Relaxed structures from a DFT study of these cases:
- (ethylcyclopentadienyl)(pyrrolyl)ruthenium adsorbed on amorphous TiO2 with 4.1 OH per nm²
- the reaction Ru(EtCp)(NC4H4) → RuC11H13N(H)* (in which the surface's O-H bond parts, with what it took from the surface in brackets; Ru(EtCp)(NC4H4) = (ethylcyclopentadienyl)(pyrrolyl)ruthenium) on amorphous TiO2 with 4.1 OH per nm²
- the reaction O-H* + Ru(EtCp)(NC4H4) → O-Ru(EtCp)* + pyrrole (Ru(EtCp)(NC4H4) = (ethylcyclopentadienyl)(pyrrolyl)ruthenium) on amorphous TiO2 with 4.1 OH per nm²
- the reaction O-H* + Ru(EtCp)(NC4H4) → O-Ru(NC4H4)* + EtCpH (Ru(EtCp)(NC4H4) = (ethylcyclopentadienyl)(pyrrolyl)ruthenium) on amorphous TiO2 with 4.1 OH per nm²

They can include metastable forms and reference structures, such as a clean host or a free molecule. Learned potentials proposed many of the starting structures, and made any amorphous part.

A slab (H6O75Ti36), relaxed in r2SCAN+rVV10 with the first 47 atoms held:
117
Lattice="13 0 0 -6.5 11.2583 0 0 0 32.5" pbc="T T F"
O 7.145 3.862 6
O -3.152 5.491 6.403
O 4.19 3.112 6.476
O 3.922 0.177 6.751
Ti 8.773 4.061 6.781
O -2.293 8.465 6.923
O 9.6 2.466 7.042
Ti 5.65 3.967 7.07
Ti -2.344 6.75 7.476
Ti 3.905 1.723 7.724
O 5.365 5.664 7.66
Ti -2.189 10.043 7.885
O -0.652 6.258 7.987
Ti 9.406 1.253 8.396
O 8.118 4.448 8.43
O 4.618 8.38 8.356
O 4.009 11.092 8.418
O 5.609 2.754 8.466
O 7.615 0.843 8.588
O 2.293 1.978 8.579
O -0.467 9.516 8.633
O -3.709 9.711 8.83
Ti 5.281 6.845 9.042
O 4.681 0.531 9.054
O -3.212 6.684 9.059
O 7.301 7.459 9.077
O 1.489 4.777 9.332
O 6.505 10.214 9.358
Ti 4.756 9.804 9.48
Ti 6.247 1.338 9.596
Ti 8.244 5.801 9.605
Ti 0.102 5.889 9.558
Ti -5.104 9.102 9.731
O 9.808 2.031 9.946
O 3.756 6.204 9.909
Ti 1.299 1.832 10.098
Ti 0.307 9.35 10.187
O 2.165 9.78 10.227
O -0.526 1.768 10.281
O 6.402 5.481 10.282
O 0.693 7.411 10.531
Ti 2.87 4.807 10.566
O -1.097 5.112 10.661
O 4.293 3.589 10.766
O 5.373 8.192 10.752
O -0.17 11.157 10.923
O 1.778 0.325 10.963
O 6.781 2.568 11.074
Ti 10.989 1.424 11.197
O 8.902 5.037 11.154
O 1.807 3.081 11.344
O -1.389 8.984 11.255
O 4.385 10.725 11.275
Ti 5.808 4.258 11.444
O -4.387 8.763 11.435
Ti -2.453 4.949 11.836
Ti 2.661 10.13 11.959
O 10.704 3.054 12.148
O 1.96 5.52 12.099
O 8.766 0.723 12.162
Ti 1.508 7.295 12.298
Ti -2.821 8.579 12.326
O 4.687 5.588 12.364
Ti 5.071 7.503 12.361
O 3.122 8.132 12.361
O 0.929 9.359 12.429
O -2.444 6.763 12.526
Ti -0.752 10.436 12.616
Ti 2.146 0.084 12.729
Ti 7.457 1.85 12.686
O -2.695 10.626 12.715
O 6.797 6.989 12.992
O 11.909 1.18 13.091
Ti 1.873 3.389 13.216
O 6.339 3.895 13.316
O 6.253 0.749 13.467
O 5.453 8.988 13.454
O 2.156 1.642 13.59
O -5.587 10.341 13.624
O -2.223 4.746 13.792
Ti -1.456 2.998 13.883
O 0.259 3.673 13.949
O 0.498 6.904 13.86
O -1.193 9.128 13.912
Ti 5.403 10.799 13.92
H 0.264 5.97 13.985
Ti 7.327 8.368 14.003
O 3.468 10.484 14.025
O 8.383 2.607 14.133
O -3.777 8.18 14.063
O 3.255 4.03 14.216
Ti 4.782 4.954 14.192
Ti -2.926 6.436 14.427
O 4.384 6.696 14.657
H 7.068 0.376 15.027
O 8.526 5.623 15.014
Ti 7.496 4.163 15.058
Ti -0.412 8.301 15.303
O 10.785 2.404 15.381
O 1.358 8.881 15.421
O -1.632 6.855 15.546
O 7.855 0.35 15.598
Ti 2.688 10.046 15.644
O 5.88 4.669 15.681
O 6.734 8.147 15.694
O 5.78 11.107 15.666
Ti 9.058 1.872 15.805
Ti 5.024 7.57 16.138
H 6.275 10.413 16.127
O 3.969 8.989 16.429
O 8.178 3.213 16.539
O 9.82 0.344 16.826
O -0.986 9.195 16.77
H 10.791 0.324 16.866
H -1.836 9.031 17.188
H 5.372 5.661 17.538
O 5.012 6.555 17.62
